Relaxed point defects in AgMoPO6 (P21/c)

Each is one defect in a periodic cell, named by the atoms that it adds and removes. Nearby atoms may have rearranged, and its site needn't be the most stable one. Unless it was free, the lattice is the bulk crystal's, which may come from another functional.

Ta in place of one Mo atom (Ag16Mo15O96P16Ta, charge +1), loosely relaxed in r2SCAN:
144
Lattice="-12.6912 0 0.0551 -5.7528 0 12.1111 -6.3456 11.9238 0.0275" pbc="T T T"
O -4.637 8.075 0.13
O -4.471 5.375 0.501
O -14.165 8.8 0.492
O -7.744 8.786 0.47
O -10.808 5.285 0.597
O -11.214 0.841 0.778
O -4.865 0.855 0.772
P -14.289 7.317 0.843
P -7.896 7.307 0.818
O -16.201 10.643 1.1
O -9.854 10.661 1.063
O -12.278 10.538 1.184
O -18.645 10.554 1.271
Mo -7.91 10.714 1.448
O -6.626 6.733 1.461
O -13.02 6.788 1.513
Mo -14.286 10.7 1.457
Ag -12.924 2.519 1.563
Ag -6.596 2.505 1.587
Mo -4.718 7.174 1.601
P -17.43 11.457 1.578
P -11.078 11.467 1.561
Ag -9.517 3.5 1.747
Ag -3.192 3.579 1.739
Ta -11.063 7.08 1.695
O -7.824 0.434 1.793
O -1.505 0.451 1.769
O -9.038 7.097 1.812
O -15.434 7.104 1.858
O -17.613 8.366 2.891
O -11.202 8.499 2.874
O -4.6 5.623 3.037
O -14.294 9.927 3.018
O -8.009 9.936 3.002
O -10.915 5.635 3.149
O -17.303 11.684 3.065
O -11.02 11.656 3.053
O -13.916 3.985 3.158
O -7.619 3.972 3.16
O -4.352 2.429 3.283
O -10.734 2.458 3.309
O -12.865 1.152 4.33
O -6.51 1.174 4.325
O -14.027 6.405 4.39
O -7.728 6.411 4.362
Ag -9.316 8.55 4.354
Mo -10.875 1.235 4.519
Mo -4.525 1.227 4.505
Ag -15.433 8.496 4.51
Ag -18.876 9.189 4.528
Ag -12.44 9.184 4.514
O -8.935 0.884 4.632
P -17.183 5.455 4.597
O -15.291 0.819 4.669
Mo -13.994 4.736 4.721
Mo -7.641 4.753 4.712
P -10.832 5.428 4.656
O -15.957 4.587 4.945
O -9.611 4.558 4.993
O -12.063 4.634 5.121
O -5.717 4.661 5.055
P -14.01 1.339 5.337
P -7.656 1.349 5.337
O -17.082 6.802 5.301
O -10.728 6.782 5.354
O -17.421 11.338 5.585
O -11.105 11.343 5.589
O -14.143 2.824 5.705
O -7.747 2.83 5.747
O -10.948 2.1 6.012
O -4.592 2.122 5.982
O -20.211 9.813 6.229
O -13.793 9.803 6.193
O -17.055 9.079 6.45
O -10.699 9.1 6.475
O -13.713 0.6 6.628
O -7.381 0.568 6.605
O -7.711 5.136 6.842
O -14.049 5.116 6.862
P -17.151 10.558 6.851
P -10.801 10.589 6.866
O -19.068 7.266 7.119
O -12.712 7.257 7.118
O -15.164 7.341 7.176
O -8.829 7.347 7.246
Mo -17.135 7.162 7.461
Mo -10.779 7.186 7.508
O -15.856 11.017 7.543
O -9.521 11.085 7.542
Ag -9.438 3.453 7.573
P -13.958 6.465 7.569
P -7.601 6.472 7.574
Ag -6.013 2.626 7.704
Ag -15.699 3.398 7.675
Mo -20.268 10.688 7.72
Mo -13.929 10.677 7.686
Ag -12.442 2.424 7.784
O -17.062 5.49 7.777
O -10.727 5.52 7.84
O -18.287 10.758 7.869
O -11.945 10.768 7.886
O -14.096 9.449 8.897
O -20.488 9.48 8.911
O -17.14 7.898 9.013
O -7.513 0.227 9.136
O -20.183 6.268 9.126
O -13.913 6.282 9.082
O -10.842 7.951 9.063
O -13.787 0.271 9.165
O -16.863 1.951 9.171
O -10.506 2.065 9.177
O -13.617 3.546 9.34
O -7.201 3.556 9.33
O -9.383 4.813 10.318
O -15.737 4.834 10.386
Ag -15.203 8.18 10.364
O -17.053 11.555 10.359
Ag -21.589 8.478 10.534
O -23.318 11.459 10.455
P -7.402 0.478 10.625
Mo -20.079 4.772 10.593
Mo -13.742 4.755 10.558
Ag -11.9 9.397 10.645
P -13.725 0.5 10.663
Mo -16.903 1.204 10.741
Mo -10.571 1.303 10.727
O -11.81 5.144 10.652
O -18.153 5.181 10.746
O -6.186 1.373 10.936
O -12.531 1.433 11.004
O -14.978 1.302 11.1
O -8.642 1.288 11.083
Ag -17.353 9.654 11.234
P -10.528 4.637 11.325
P -16.885 4.601 11.379
O -13.629 11.093 11.429
O -19.95 11.119 11.46
O -13.948 6.58 11.619
O -17.04 3.12 11.706
O -10.67 3.152 11.706
O -20.352 6.58 11.663
O -13.806 3.881 12.042
O -20.168 3.886 12.072
O -16.722 7.917 12.098

Ta in place of one Mo atom (Ag16Mo15O96P16Ta, charge +3), loosely relaxed in r2SCAN:
144
Lattice="-12.6912 0 0.0551 -5.7528 0 12.1111 -6.3456 11.9238 0.0275" pbc="T T T"
O -4.681 8.042 0.104
O -10.965 8.084 0.212
O -11.185 0.56 0.499
O -4.435 5.352 0.491
O -14.109 8.765 0.462
O -7.808 8.75 0.494
O -10.792 5.406 0.573
O -4.837 0.843 0.851
P -14.255 7.294 0.855
P -7.916 7.26 0.863
O -16.202 10.454 1.098
O -9.861 10.608 1.072
O -12.312 10.56 1.248
O -18.66 10.45 1.338
O -6.624 6.755 1.526
Mo -14.264 10.65 1.477
Mo -7.932 10.618 1.464
P -17.405 11.298 1.53
Ag -6.749 2.369 1.608
O -12.98 6.789 1.552
Mo -4.709 7.224 1.608
P -11.074 11.416 1.595
Ag -14.112 2.499 1.69
Mo -11.062 7.204 1.689
O -7.963 0.397 1.773
O -1.525 0.371 1.776
O -15.421 7.114 1.845
Ag -4.109 3.718 1.895
Ag -9.492 3.794 1.885
O -9.059 7.044 1.856
O -17.558 8.427 2.877
O -11.169 8.413 2.908
O -17.252 11.791 2.931
O -14.314 9.9 3.037
O -8.029 9.877 3.023
O -13.934 4.124 3.149
O -10.91 5.661 3.119
O -4.596 5.68 3.106
O -10.956 11.577 3.099
O -7.526 3.954 3.194
O -10.69 2.515 3.317
O -4.224 2.316 3.367
O -12.838 1.135 4.334
O -6.462 1.112 4.308
O -7.649 6.412 4.35
Mo -10.855 1.269 4.475
O -14.03 6.456 4.461
Ag -12.394 9.412 4.451
O -8.899 0.942 4.612
Mo -4.473 1.12 4.581
P -10.802 5.453 4.621
Ag -15.352 8.502 4.604
Ag -9.095 8.507 4.559
Ag -18.792 9.164 4.553
Mo -13.955 4.779 4.735
Mo -7.61 4.764 4.735
P -17.148 5.469 4.674
O -15.248 0.764 4.76
O -15.929 4.588 4.983
O -9.574 4.567 4.951
O -12.033 4.674 5.124
O -5.679 4.668 5.118
P -7.605 1.309 5.324
O -10.665 6.788 5.347
P -13.96 1.346 5.367
O -17.029 6.813 5.373
O -17.332 11.308 5.506
O -14.1 2.833 5.697
O -11.035 11.294 5.658
O -7.629 2.796 5.793
O -10.934 2.088 5.994
O -4.644 2.064 6.023
O -20.166 9.813 6.213
O -13.781 9.75 6.213
O -17.018 9.072 6.463
O -10.67 9.054 6.513
O -7.341 0.505 6.577
O -13.658 0.615 6.666
O -7.686 5.137 6.849
P -17.095 10.573 6.804
O -14.043 5.145 6.9
P -10.762 10.521 6.941
O -19.03 7.267 7.111
O -12.677 7.254 7.101
O -8.79 7.361 7.224
O -15.14 7.357 7.311
Ag -9.614 3.416 7.51
Mo -17.106 7.195 7.514
Mo -10.75 7.158 7.478
O -15.814 11.019 7.519
Ag -6.089 2.785 7.552
P -13.906 6.491 7.628
P -7.568 6.485 7.561
O -9.46 10.967 7.617
Mo -13.907 10.646 7.685
Mo -20.205 10.679 7.703
Ag -15.47 3.653 7.795
O -10.675 5.488 7.792
O -18.229 10.81 7.815
Ag -12.397 2.242 7.928
O -17.043 5.52 7.851
O -11.907 10.721 7.943
O -14.073 9.418 8.909
O -20.269 9.468 8.936
O -16.786 1.055 9.024
O -16.995 2.461 8.965
O -7.568 0.186 9.126
O -20.163 6.306 9.122
O -13.757 6.289 9.124
O -10.812 7.892 9.062
O -17.2 7.966 9.064
O -13.69 0.27 9.159
O -10.486 1.871 9.229
O -7.109 3.585 9.27
O -13.634 3.546 9.364
O -9.326 4.821 10.292
O -15.688 4.901 10.36
Ag -21.563 8.277 10.416
Ag -15.445 8.731 10.544
Ag -12.38 8.703 10.478
O -16.956 11.41 10.52
P -7.396 0.382 10.607
Mo -20.041 4.779 10.551
Mo -13.666 4.781 10.588
O -11.745 5.138 10.628
Ag -18.403 9.33 10.563
P -13.689 0.469 10.658
O -18.11 5.283 10.685
Mo -10.512 1.154 10.805
O -6.114 1.248 10.814
O -14.979 1.278 11.007
Ta -16.906 1.535 10.958
O -12.503 1.362 11.08
O -8.566 1.235 11.155
P -10.471 4.602 11.291
P -16.838 4.791 11.346
O -13.573 11.018 11.418
O -20.013 11.077 11.443
O -13.919 6.56 11.649
O -10.596 3.133 11.679
O -17.004 3.262 11.698
O -20.302 6.531 11.685
O -20.058 3.852 11.986
O -13.771 3.895 12.059

Ta in place of one Mo atom (Ag16Mo15O96P16Ta, atomic moments summing to 0.9 μB), loosely relaxed in r2SCAN:
144
Lattice="-12.6912 0 0.0551 -5.7528 0 12.1111 -6.3456 11.9238 0.0275" pbc="T T T"
O -4.653 8.083 0.134
O -4.47 5.384 0.509
O -14.146 8.798 0.505
O -7.755 8.785 0.466
O -10.809 5.276 0.604
O -11.216 0.841 0.78
O -4.866 0.85 0.765
P -14.28 7.313 0.846
P -7.898 7.305 0.825
O -9.857 10.651 1.037
O -16.201 10.643 1.066
O -12.287 10.554 1.205
O -18.644 10.552 1.261
Mo -7.913 10.715 1.431
O -13.022 6.768 1.517
O -6.624 6.752 1.48
Mo -14.284 10.711 1.455
Ag -12.914 2.52 1.562
Ag -6.565 2.509 1.586
Mo -4.713 7.186 1.606
P -17.425 11.448 1.566
P -11.071 11.46 1.553
O -1.512 0.456 1.74
Ag -9.502 3.466 1.74
Ag -3.19 3.58 1.74
Ta -11.058 7.098 1.702
O -7.844 0.452 1.768
O -9.035 7.097 1.823
O -15.432 7.115 1.856
O -17.586 8.384 2.892
O -11.221 8.486 2.868
O -4.602 5.637 3.048
O -14.342 9.957 3.017
O -8.01 9.961 2.989
O -10.975 11.659 3.042
O -7.61 3.985 3.148
O -17.291 11.668 3.054
O -13.909 3.992 3.161
O -10.927 5.643 3.156
O -10.728 2.447 3.307
O -4.356 2.43 3.282
O -12.858 1.148 4.321
O -6.504 1.163 4.314
O -14.04 6.409 4.396
O -7.729 6.413 4.364
Ag -9.272 8.599 4.418
Mo -10.868 1.219 4.51
Mo -4.517 1.217 4.496
Ag -15.413 8.509 4.54
Ag -18.881 9.164 4.528
Ag -12.459 9.191 4.495
O -8.928 0.857 4.621
P -17.186 5.455 4.604
O -15.279 0.809 4.654
Mo -13.993 4.738 4.725
Mo -7.647 4.752 4.707
P -10.837 5.438 4.66
O -15.96 4.584 4.946
O -9.616 4.562 4.993
O -12.067 4.641 5.131
O -5.72 4.658 5.059
P -14.005 1.338 5.326
P -7.655 1.347 5.319
O -17.083 6.798 5.318
O -10.732 6.782 5.371
O -17.423 11.322 5.578
O -11.103 11.324 5.574
O -14.143 2.822 5.69
O -7.762 2.829 5.709
O -10.936 2.079 6.007
O -4.568 2.099 5.98
O -20.245 9.823 6.221
O -13.826 9.811 6.194
O -17.044 9.075 6.471
O -10.686 9.1 6.514
O -13.706 0.605 6.62
O -7.38 0.581 6.598
O -7.712 5.131 6.842
O -14.061 5.116 6.866
P -17.154 10.557 6.854
P -10.802 10.592 6.867
O -19.071 7.264 7.115
O -12.717 7.253 7.123
O -15.167 7.34 7.201
O -8.828 7.342 7.261
Mo -17.138 7.163 7.475
Mo -10.782 7.181 7.514
O -15.869 11.035 7.549
O -9.53 11.119 7.537
Ag -9.439 3.453 7.572
P -13.959 6.459 7.581
P -7.598 6.465 7.576
Ag -6.033 2.588 7.71
Ag -15.736 3.4 7.657
Mo -20.283 10.696 7.711
Mo -13.934 10.687 7.685
Ag -12.437 2.413 7.787
O -17.065 5.491 7.796
O -10.729 5.514 7.843
O -18.299 10.755 7.861
O -11.953 10.786 7.876
O -20.5 9.492 8.905
O -14.09 9.462 8.897
O -17.159 7.907 9.022
O -7.53 0.247 9.127
O -20.167 6.258 9.126
O -13.905 6.273 9.091
O -10.862 7.937 9.07
O -13.787 0.282 9.158
O -16.829 1.934 9.172
O -10.484 2.083 9.189
O -13.606 3.545 9.34
O -7.212 3.551 9.342
O -9.381 4.816 10.33
O -17.043 11.564 10.345
O -15.734 4.824 10.393
Ag -15.193 8.205 10.382
Ag -21.596 8.496 10.548
O -23.312 11.448 10.462
P -7.401 0.479 10.618
Mo -13.74 4.749 10.564
Mo -20.076 4.768 10.602
Ag -11.906 9.392 10.638
P -13.717 0.501 10.658
Mo -16.895 1.196 10.741
Mo -10.557 1.305 10.732
O -11.808 5.148 10.659
O -18.15 5.173 10.749
O -6.178 1.366 10.922
O -12.526 1.437 10.993
O -14.971 1.287 11.117
O -8.632 1.287 11.1
Ag -17.485 9.622 11.165
P -10.527 4.641 11.336
P -16.882 4.598 11.389
O -19.924 11.115 11.444
O -13.623 11.085 11.405
O -13.937 6.566 11.632
O -17.037 3.11 11.697
O -10.671 3.159 11.725
O -20.35 6.584 11.663
O -13.793 3.867 12.044
O -20.163 3.889 12.087
O -16.718 7.927 12.094

Ta in place of one Mo atom (Ag16Mo15O96P16Ta, charge +2, atomic moments summing to 0.9 μB), loosely relaxed in r2SCAN:
144
Lattice="-12.6912 0 0.0551 -5.7528 0 12.1111 -6.3456 11.9238 0.0275" pbc="T T T"
O -4.675 8.041 0.108
O -11.003 8.133 0.232
O -7.857 8.75 0.442
O -10.775 5.449 0.547
O -4.489 5.37 0.492
O -14.1 8.775 0.494
O -11.204 0.614 0.637
O -4.843 0.862 0.831
P -7.937 7.259 0.84
P -14.255 7.296 0.866
O -16.183 10.494 1.065
O -9.85 10.639 1.067
O -12.293 10.571 1.25
O -18.643 10.414 1.272
Mo -7.911 10.603 1.449
O -6.647 6.813 1.544
Mo -14.241 10.682 1.477
Ag -6.647 2.465 1.561
O -12.982 6.777 1.554
Mo -4.717 7.209 1.61
P -17.405 11.267 1.563
P -11.066 11.447 1.592
O -7.925 0.434 1.749
Ag -13.815 2.458 1.683
Mo -11.07 7.227 1.689
O -1.442 0.349 1.766
Ag -3.72 3.633 1.816
O -9.076 7.061 1.844
Ag -9.495 3.766 1.871
O -15.417 7.106 1.85
O -17.526 8.435 2.864
O -11.182 8.416 2.922
O -8.013 9.845 2.991
O -14.32 9.95 3.041
O -17.274 11.663 2.997
O -13.915 4.159 3.123
O -10.913 5.658 3.103
O -4.628 5.698 3.097
O -10.946 11.623 3.086
O -7.509 3.98 3.168
O -10.649 2.418 3.285
O -4.192 2.369 3.446
O -12.833 1.122 4.31
O -6.452 1.155 4.323
O -7.669 6.412 4.378
O -14.004 6.483 4.45
Mo -10.843 1.21 4.484
Ag -12.414 9.415 4.47
O -8.888 0.855 4.643
Mo -4.469 1.139 4.602
P -10.805 5.445 4.603
Ag -15.356 8.505 4.617
Ag -9.029 8.499 4.619
Ag -18.749 9.152 4.569
Mo -13.962 4.804 4.713
Mo -7.606 4.754 4.722
P -17.167 5.498 4.654
O -15.241 0.689 4.763
O -9.576 4.559 4.93
O -15.928 4.632 4.96
O -12.036 4.656 5.095
O -5.677 4.667 5.116
P -13.965 1.321 5.338
P -7.606 1.315 5.333
O -10.676 6.776 5.336
O -17.055 6.831 5.381
O -17.385 11.288 5.546
O -14.142 2.817 5.616
O -11.1 11.264 5.634
O -7.699 2.805 5.76
O -10.919 2.087 5.97
O -4.565 2.028 6.09
O -20.17 9.829 6.202
O -13.854 9.776 6.217
O -10.636 9.04 6.518
O -16.957 9.088 6.544
O -7.298 0.538 6.594
O -13.622 0.635 6.654
O -14.019 5.129 6.873
O -7.662 5.122 6.856
P -10.772 10.512 6.914
P -17.094 10.584 6.856
O -19.023 7.272 7.143
O -12.677 7.253 7.101
O -8.785 7.333 7.223
O -15.129 7.333 7.307
Ag -9.513 3.394 7.511
Mo -10.747 7.126 7.463
O -15.829 11.122 7.539
Ag -6.079 2.837 7.575
Ag -15.588 3.511 7.571
P -13.897 6.459 7.613
P -7.554 6.471 7.569
Mo -17.083 7.195 7.557
O -9.474 11.019 7.554
Mo -20.219 10.691 7.698
Mo -13.912 10.679 7.685
Ag -12.373 2.369 7.833
O -10.676 5.453 7.77
O -17.052 5.518 7.87
O -11.915 10.684 7.933
O -18.244 10.79 7.861
O -20.35 9.477 8.916
O -14.142 9.482 8.918
O -13.753 0.265 9.149
O -7.538 0.254 9.13
O -16.855 1.014 9.104
O -16.986 2.403 9.074
O -20.171 6.28 9.132
O -13.745 6.251 9.109
O -10.813 7.846 9.053
O -17.19 7.946 9.108
O -10.47 1.906 9.209
O -13.63 3.514 9.336
O -7.144 3.562 9.329
O -9.357 4.819 10.316
O -15.712 4.87 10.338
Ag -21.591 8.311 10.438
Ag -12.48 8.504 10.414
O -16.921 11.437 10.514
P -7.413 0.426 10.617
P -13.693 0.451 10.644
Mo -13.705 4.737 10.55
Mo -20.084 4.777 10.584
O -11.782 5.119 10.617
Ag -18.458 9.224 10.589
O -18.134 5.249 10.693
Ag -15.576 9.354 10.724
Mo -10.526 1.196 10.783
O -6.125 1.259 10.906
O -12.514 1.365 11.031
Ta -16.907 1.523 11.049
O -14.994 1.221 11.055
O -8.582 1.284 11.149
P -10.515 4.612 11.311
P -16.847 4.803 11.345
O -13.643 11.037 11.397
O -19.96 11.061 11.426
O -10.641 3.133 11.68
O -13.906 6.516 11.654
O -20.299 6.56 11.677
O -16.995 3.275 11.758
O -13.807 3.85 12.03
O -20.104 3.895 12.054

Ge in place of one P atom (Ag16GeMo16O96P15, charge -1), loosely relaxed in r2SCAN:
144
Lattice="-12.6912 0 0.0551 -5.7528 0 12.1111 -6.3456 11.9238 0.0275" pbc="T T T"
O -4.694 8.029 0.132
O -10.967 8.038 0.156
O -14.13 8.779 0.47
O -7.779 8.787 0.499
O -10.822 5.349 0.575
O -4.443 5.346 0.551
O -11.202 0.827 0.796
O -4.852 0.823 0.765
P -14.269 7.295 0.826
P -7.928 7.32 0.909
O -16.186 10.627 1.036
O -9.84 10.627 1.066
O -12.293 10.524 1.184
O -18.631 10.535 1.253
Mo -14.261 10.697 1.439
Mo -7.912 10.711 1.433
Ag -6.549 2.53 1.519
O -12.996 6.749 1.48
P -11.084 11.419 1.532
Ag -12.88 2.561 1.607
O -6.647 6.808 1.589
Mo -11.07 7.168 1.643
Mo -4.714 7.176 1.631
P -17.406 11.421 1.557
O -1.492 0.46 1.701
Ag -9.498 3.527 1.736
O -7.833 0.438 1.754
Ag -3.144 3.612 1.767
O -15.409 7.092 1.837
O -9.078 7.17 1.922
O -11.302 8.384 2.839
O -17.482 8.407 2.887
O -14.349 9.944 2.996
O -7.957 9.991 3.012
O -11.01 11.617 3.032
O -13.894 4.042 3.147
O -7.57 3.973 3.127
O -10.946 5.66 3.09
O -4.647 5.656 3.06
O -17.26 11.62 3.052
O -10.712 2.42 3.257
O -4.334 2.401 3.252
O -12.838 1.071 4.265
O -6.496 1.16 4.31
O -7.69 6.393 4.36
Ag -18.747 9.446 4.44
Mo -10.854 1.217 4.485
Mo -4.498 1.193 4.466
O -14.067 6.44 4.452
Ag -12.413 9.396 4.463
O -2.575 0.726 4.555
O -8.92 0.835 4.631
P -17.208 5.454 4.616
P -10.815 5.475 4.592
Ag -15.415 8.497 4.616
Ag -8.97 8.481 4.59
Mo -7.645 4.728 4.69
Mo -13.992 4.762 4.74
O -15.976 4.58 4.896
O -9.612 4.554 4.9
O -5.722 4.625 5.069
O -12.049 4.707 5.108
P -13.995 1.299 5.258
P -7.645 1.349 5.314
O -17.12 6.784 5.342
O -10.631 6.805 5.307
O -14.143 2.781 5.55
O -11.112 11.32 5.568
O -17.426 11.37 5.605
O -7.78 2.827 5.687
O -10.957 2.121 5.953
O -4.52 2.072 5.953
O -20.226 9.862 6.245
O -13.872 9.852 6.167
O -17.171 9.127 6.486
O -10.555 9.131 6.499
O -13.69 0.621 6.584
O -7.355 0.603 6.604
O -14.107 4.912 6.8
O -7.748 5.111 6.825
P -17.181 10.598 6.887
P -10.776 10.597 6.86
O -12.571 7.416 7.006
O -19.082 7.238 7.083
O -8.807 7.353 7.228
O -15.322 7.501 7.153
P -7.606 6.45 7.547
Mo -17.154 7.192 7.516
Mo -10.784 7.212 7.493
O -9.527 11.186 7.538
Ag -15.743 3.419 7.65
Ag -9.501 3.467 7.586
Ge -13.95 6.467 7.585
O -15.874 11.035 7.567
Ag -6.014 2.446 7.743
Ag -12.464 2.507 7.718
Mo -20.293 10.749 7.724
Mo -13.936 10.686 7.68
O -10.74 5.535 7.816
O -17.059 5.525 7.86
O -11.938 10.75 7.857
O -18.304 10.862 7.906
O -20.44 9.54 8.934
O -14.05 9.453 8.868
O -7.484 0.251 9.127
O -20.176 6.244 9.104
O -17.268 7.962 9.079
O -10.804 7.961 9.069
O -13.84 0.342 9.152
O -16.803 1.974 9.213
O -10.459 1.96 9.165
O -7.215 3.524 9.311
O -13.858 6.337 9.325
O -13.532 3.572 9.361
O -9.366 4.815 10.346
O -15.722 4.78 10.4
Ag -15.207 8.172 10.378
O -16.962 11.475 10.432
Ag -21.592 8.326 10.456
O -23.281 11.475 10.462
P -7.372 0.468 10.623
Mo -20.063 4.742 10.57
Mo -13.71 4.774 10.577
Ag -11.909 9.375 10.63
P -13.72 0.516 10.654
Mo -10.531 1.218 10.729
O -18.141 5.155 10.716
O -11.779 5.165 10.721
Ag -18.21 9.389 10.655
Mo -16.875 1.215 10.775
O -6.156 1.364 10.936
O -12.496 1.399 10.983
O -8.601 1.267 11.11
O -14.949 1.308 11.162
P -16.873 4.606 11.395
P -10.503 4.616 11.366
O -19.94 11.104 11.405
O -13.585 11.068 11.398
O -20.332 6.568 11.639
O -10.637 3.13 11.712
O -17.043 3.128 11.761
O -13.993 6.52 11.78
O -20.131 3.872 12.059
O -13.788 3.875 12.072

Ge in place of one P atom (Ag16GeMo16O96P15, charge +1), loosely relaxed in r2SCAN:
144
Lattice="-12.6912 0 0.0551 -5.7528 0 12.1111 -6.3456 11.9238 0.0275" pbc="T T T"
O -8.007 3.878 0.055
O -4.563 8.038 0.095
O -11.004 8.064 0.115
O -7.801 8.763 0.342
O -10.835 5.332 0.521
O -4.421 5.322 0.517
O -14.131 8.776 0.549
P -7.897 7.257 0.616
O -11.213 0.781 0.807
O -4.817 0.816 0.791
P -14.238 7.283 0.878
O -9.844 10.591 1.039
O -16.178 10.597 1.121
O -18.632 10.479 1.23
Ag -13.1 2.407 1.32
O -6.618 6.739 1.297
O -12.289 10.537 1.27
Mo -7.904 10.638 1.405
Mo -4.707 7.139 1.55
Mo -14.253 10.685 1.508
Ag -6.558 2.478 1.554
Ag -3.204 3.472 1.636
O -12.954 6.789 1.561
O -9.03 6.994 1.624
Mo -11.01 7.166 1.583
P -17.424 11.382 1.581
P -11.052 11.41 1.562
O -1.488 0.379 1.741
O -7.849 0.433 1.789
Ag -9.527 3.58 1.772
O -15.392 7.047 1.867
O -17.584 8.341 2.829
O -11.09 8.37 2.817
O -14.01 4.459 3.018
O -7.974 9.858 2.95
O -4.612 5.646 3.061
O -10.889 5.657 3.071
O -14.331 9.941 3.082
O -17.344 11.6 3.081
O -10.913 11.632 3.053
O -10.715 2.421 3.234
O -7.56 3.967 3.151
O -4.276 2.427 3.277
O -12.846 1.165 4.288
O -6.49 1.181 4.273
O -7.759 6.404 4.326
Ag -12.325 9.35 4.445
Ag -18.764 9.466 4.419
Mo -10.826 1.238 4.476
Mo -4.525 1.226 4.487
Ag -15.676 8.735 4.497
O -8.91 0.834 4.579
P -17.195 5.507 4.619
P -10.826 5.47 4.573
Ag -9.005 8.495 4.609
O -15.255 0.82 4.67
Mo -14.012 4.616 4.692
Mo -7.649 4.748 4.696
O -15.95 4.609 4.945
O -9.636 4.563 4.939
O -12.104 4.647 4.993
O -5.716 4.711 5.093
O -14.056 6.4 5.198
P -13.977 1.344 5.285
P -7.648 1.357 5.281
O -17.019 6.829 5.344
O -10.781 6.781 5.328
O -14.11 2.905 5.527
O -17.429 11.413 5.601
O -11.079 11.36 5.574
O -7.788 2.826 5.668
O -10.905 2.155 5.934
O -4.569 2.111 5.967
O -13.854 9.821 6.162
O -20.204 10.009 6.202
O -17.264 9.176 6.498
O -10.511 9.163 6.504
O -7.354 0.584 6.554
O -13.697 0.793 6.658
O -7.748 5.104 6.823
P -10.757 10.625 6.865
P -17.203 10.653 6.891
Ge -13.999 6.687 7.046
O -19.109 7.256 7.019
O -12.548 7.63 7.137
O -8.816 7.338 7.187
O -15.383 7.68 7.331
O -14.135 4.923 7.52
P -7.603 6.451 7.524
Mo -10.756 7.237 7.545
O -15.868 11.033 7.547
Ag -9.512 3.488 7.589
Mo -17.219 7.296 7.565
O -22.213 11.232 7.615
Mo -13.927 10.687 7.654
Mo -20.3 10.802 7.729
Ag -6.077 2.305 7.806
O -10.784 5.556 7.824
O -11.933 10.768 7.849
Ag -12.317 2.33 7.879
Ag -16.133 3.566 7.87
O -17.109 5.622 7.879
O -18.305 10.98 7.91
O -13.789 5.767 8.762
O -20.407 9.516 8.857
O -14.069 9.5 8.894
O -7.485 0.282 9.104
O -20.158 6.268 9.085
O -17.42 8.047 9.109
O -10.701 7.957 9.129
O -13.835 0.306 9.211
O -16.773 1.857 9.226
O -10.425 1.903 9.191
O -7.225 3.529 9.296
O -13.493 3.316 9.529
O -9.349 4.824 10.317
O -15.683 4.683 10.374
Mo -20.043 4.753 10.548
Ag -21.463 8.333 10.466
O -23.233 11.396 10.511
O -16.861 11.412 10.472
P -7.361 0.464 10.606
Mo -13.694 4.626 10.61
O -18.109 5.098 10.643
Ag -15.491 9.091 10.601
Ag -18.458 9.33 10.639
Ag -11.858 9.358 10.608
P -13.698 0.472 10.712
O -11.777 5.097 10.685
Mo -16.831 1.139 10.805
Mo -10.491 1.166 10.762
O -6.125 1.322 10.937
O -12.454 1.318 11.043
O -8.563 1.28 11.131
O -14.917 1.271 11.229
P -10.482 4.59 11.328
P -16.863 4.555 11.362
O -13.912 6.57 11.39
O -13.613 11.051 11.363
O -19.941 11.052 11.456
O -17.037 3.085 11.748
O -10.593 3.106 11.689
O -20.24 6.567 11.669
O -20.114 3.876 12.045
